Relaxed structures: Fm-3m VN(100) on P63/mmc Pt2B(10-10)

7 cells of VN(100) on 2 of Pt2B(10-10), with [011] along [1-210]; the film is strained by +1.8% and +0.9% in the plane and −0.5% along its normal. The learned potential PET-MAD placed the film on the substrate, for up to three pairs of terminations. DFT then relaxed up to 6 Å on each side of the interface, with the rest of the substrate held and the rest of the film rigid, and the same atoms of each slab alone.

The interface (20 B, 42 N, 40 Pt and 42 V atoms), relaxed in r2SCAN+rVV10:
144
Lattice="2.9233 0 0 0 20.6518 0 0 0 38.4" pbc="T T F"
B 1.465 2.556 7.516
B 1.465 12.882 7.516
Pt 0.005 1.164 7.847
Pt 0.002 3.949 7.85
Pt 0.005 11.489 7.847
Pt 0.002 14.274 7.85
B 2.921 7.716 7.923
B 2.921 18.042 7.923
Pt 1.456 9.106 8.347
Pt 1.456 19.432 8.347
Pt 1.461 6.334 8.356
Pt 1.461 16.66 8.356
B 1.457 7.74 10.122
B 1.457 18.066 10.122
Pt 1.465 1.154 10.28
Pt 1.462 4.005 10.281
Pt 1.465 11.479 10.28
Pt 1.462 14.331 10.281
B 0.003 2.578 10.951
Pt 2.922 6.382 11.011
Pt 2.918 9.107 11.009
B 0.003 12.904 10.951
Pt 2.922 16.708 11.011
Pt 2.918 19.433 11.009
Pt 0 1.195 12.713
Pt 0 3.968 12.713
B 0 7.744 12.713
Pt 0 11.521 12.713
Pt 0 14.294 12.713
B 0 18.07 12.713
B 1.462 2.582 13.557
Pt 1.462 6.358 13.557
Pt 1.462 9.131 13.557
B 1.462 12.907 13.557
Pt 1.462 16.684 13.557
Pt 1.462 19.457 13.557
Pt 1.443 3.978 15.191
B 1.405 7.743 15.223
Pt 1.438 11.51 15.191
B 1.55 18.07 15.218
Pt 1.411 1.24 15.307
Pt 1.411 14.248 15.309
Pt 0.098 16.649 15.959
Pt 0.099 19.49 15.959
B 2.889 2.601 16.133
Pt 2.866 6.366 16.083
Pt 2.866 9.12 16.079
B 2.887 12.887 16.134
Pt 2.869 4.057 17.743
Pt 2.864 11.428 17.741
B 0.13 18.069 17.742
B 2.808 7.742 17.758
Pt 2.804 1.383 17.994
Pt 2.794 14.101 17.998
Pt 1.645 16.592 18.305
Pt 1.643 19.547 18.305
Pt 1.33 6.334 18.54
Pt 1.338 9.153 18.534
B 1.395 2.887 18.892
B 1.389 12.593 18.893
N 1.402 3.139 20.357
N 1.395 12.335 20.357
N 1.397 0.251 20.613
N 1.355 6.151 20.62
V 2.719 7.745 20.609
N 1.347 9.323 20.618
N 1.387 15.223 20.619
V 2.833 1.511 20.709
V 0.014 4.642 20.722
V 0.006 10.832 20.721
V 2.822 13.965 20.71
V 2.912 16.578 20.746
N 1.359 18.064 20.812
V 2.919 19.553 20.752
V 1.313 3.411 22.443
V 1.316 12.07 22.445
V 1.329 0.391 22.642
N 2.804 1.879 22.644
N 2.714 7.742 22.557
N 2.798 13.598 22.646
V 1.321 15.084 22.648
N 2.754 4.822 22.68
V 1.223 6.319 22.714
V 1.224 9.165 22.72
N 2.752 10.658 22.68
N 2.787 16.579 22.725
N 2.792 19.548 22.73
V 1.258 18.059 22.773
N 1.343 3.295 24.631
V 2.848 7.737 24.602
N 1.34 12.189 24.632
N 1.406 0.359 24.695
V 2.808 1.804 24.72
V 2.826 4.69 24.743
N 1.361 6.255 24.711
N 1.361 9.225 24.714
V 2.828 10.793 24.744
V 2.791 13.683 24.717
N 1.391 15.13 24.698
V 0.087 16.64 24.74
V 0.115 19.51 24.748
N 1.509 18.071 24.761
V 1.335 0.359 26.719
N 2.797 1.834 26.719
V 1.335 3.31 26.719
N 2.797 4.785 26.719
V 1.335 6.26 26.719
N 2.797 7.735 26.719
V 1.335 9.21 26.719
N 2.797 10.685 26.719
V 1.335 12.16 26.719
N 2.797 13.635 26.719
V 1.335 15.111 26.719
N 2.797 16.586 26.719
V 1.335 18.061 26.719
N 2.797 19.536 26.719
N 1.343 0.361 28.744
N 1.343 3.311 28.744
N 1.343 6.261 28.744
N 1.343 9.212 28.744
N 1.343 12.162 28.744
N 1.343 15.112 28.744
N 1.343 18.062 28.744
V 2.803 1.835 28.837
V 2.803 4.785 28.837
V 2.803 7.735 28.837
V 2.803 10.685 28.837
V 2.803 13.636 28.837
V 2.803 16.586 28.837
V 2.803 19.536 28.837
V 1.338 0.361 30.636
V 1.338 3.311 30.636
V 1.338 6.261 30.636
V 1.338 9.212 30.636
V 1.338 12.162 30.636
V 1.338 15.112 30.636
V 1.338 18.062 30.636
N 2.804 1.839 30.869
N 2.804 4.789 30.869
N 2.804 7.739 30.869
N 2.804 10.689 30.869
N 2.804 13.639 30.869
N 2.804 16.59 30.869
N 2.804 19.54 30.869

The slab of P63/mmc Pt2B(10-10) alone (20 B and 40 Pt atoms), relaxed in r2SCAN+rVV10:
60
Lattice="2.9233 0 0 0 20.6518 0 0 0 25.6" pbc="T T F"
B 1.465 2.556 7.18
B 1.465 12.882 7.18
Pt 0.005 1.164 7.511
Pt 0.002 3.949 7.513
Pt 0.005 11.489 7.511
Pt 0.002 14.274 7.513
B 2.921 7.716 7.587
B 2.921 18.042 7.587
Pt 1.461 6.334 8.02
Pt 1.456 9.106 8.011
Pt 1.461 16.66 8.02
Pt 1.456 19.432 8.011
B 1.457 7.74 9.786
B 1.457 18.066 9.786
Pt 1.465 1.154 9.944
Pt 1.462 4.005 9.944
Pt 1.465 11.479 9.944
Pt 1.462 14.331 9.944
B 0.003 2.578 10.614
B 0.003 12.904 10.614
Pt 2.922 6.382 10.675
Pt 2.918 9.107 10.672
Pt 2.922 16.708 10.675
Pt 2.918 19.433 10.672
Pt 0 1.195 12.377
Pt 0 3.968 12.377
B 0 7.744 12.377
Pt 0 11.521 12.377
Pt 0 14.294 12.377
B 0 18.07 12.377
B 1.462 2.582 13.221
Pt 1.462 6.358 13.221
Pt 1.462 9.131 13.221
B 1.462 12.907 13.221
Pt 1.462 16.684 13.221
Pt 1.462 19.457 13.221
Pt 1.459 1.228 14.906
Pt 1.459 3.933 14.908
Pt 1.459 11.554 14.906
Pt 1.459 14.259 14.908
B 1.463 7.744 14.962
B 1.463 18.07 14.962
Pt 0.002 6.309 15.618
Pt 0.002 9.178 15.62
Pt 0.001 16.634 15.618
Pt 0.002 19.503 15.62
B 2.921 2.58 15.78
B 2.921 12.906 15.78
Pt 2.919 1.208 17.555
Pt 2.919 3.941 17.558
Pt 2.919 11.534 17.555
Pt 2.92 14.267 17.558
B 1.458 2.574 18.02
Pt 1.465 6.337 18.006
Pt 1.465 9.138 18.008
B 1.458 12.9 18.02
Pt 1.464 16.663 18.006
Pt 1.464 19.464 18.008
B 0.003 7.737 18.33
B 0.002 18.063 18.33

The strained slab of Fm-3m VN(100) alone (42 N and 42 V atoms), relaxed in r2SCAN+rVV10:
84
Lattice="2.9233 0 0 0 20.6518 0 0 0 24" pbc="T T F"
N 1.206 0.026 6.739
N 1.218 8.928 6.748
N 1.562 14.802 6.743
N 1.407 2.982 6.897
N 1.46 5.958 6.863
N 1.359 11.852 6.923
N 1.377 17.745 6.923
V 2.659 1.397 7.072
V 0.204 4.504 7.105
V 2.662 7.574 7.067
V 2.665 10.337 7.093
V 0.119 13.424 7.082
V 0.116 16.188 7.085
V 2.642 19.29 7.084
V 1.452 0.057 8.839
V 1.305 14.787 8.837
V 1.39 3.024 8.95
V 1.416 5.882 8.91
V 1.435 8.866 8.853
N 2.869 1.521 8.973
N 2.864 4.462 9.025
N 2.864 7.403 8.968
N 2.842 10.354 8.985
V 1.339 11.844 8.989
N 2.803 13.325 8.982
N 2.816 16.263 8.98
V 1.368 17.752 8.983
N 2.86 19.232 8.984
N 1.392 0.036 10.975
N 1.321 2.979 11.021
N 1.312 5.96 11.009
N 1.383 8.905 10.979
N 1.405 11.867 11.032
N 1.419 14.801 10.966
N 1.411 17.737 11.032
V 2.805 1.473 11.077
V 2.675 4.487 11.084
V 2.812 7.457 11.084
V 2.873 10.371 11.06
V 2.9 13.394 11.086
V 2.9 16.215 11.069
V 2.895 19.248 11.08
V 1.378 0.035 13.048
N 2.84 1.51 13.048
V 1.378 2.985 13.048
N 2.84 4.46 13.048
V 1.378 5.935 13.048
N 2.84 7.41 13.048
V 1.378 8.886 13.048
N 2.84 10.361 13.048
V 1.378 11.836 13.048
N 2.84 13.311 13.048
V 1.378 14.786 13.048
N 2.84 16.261 13.048
V 1.378 17.736 13.048
N 2.84 19.211 13.048
N 1.386 0.036 15.073
N 1.386 2.987 15.073
N 1.386 5.937 15.073
N 1.386 8.887 15.073
N 1.386 11.837 15.073
N 1.386 14.788 15.073
N 1.386 17.738 15.073
V 2.846 1.51 15.165
V 2.846 4.46 15.165
V 2.846 7.411 15.165
V 2.846 10.361 15.165
V 2.846 13.311 15.165
V 2.846 16.261 15.165
V 2.846 19.212 15.165
V 1.381 0.036 16.964
V 1.381 2.986 16.964
V 1.381 5.937 16.964
V 1.381 8.887 16.964
V 1.381 11.837 16.964
V 1.381 14.787 16.964
V 1.381 17.738 16.964
N 2.847 1.514 17.198
N 2.847 4.464 17.198
N 2.847 7.414 17.198
N 2.847 10.365 17.198
N 2.847 13.315 17.198
N 2.847 16.265 17.198
N 2.847 19.215 17.198
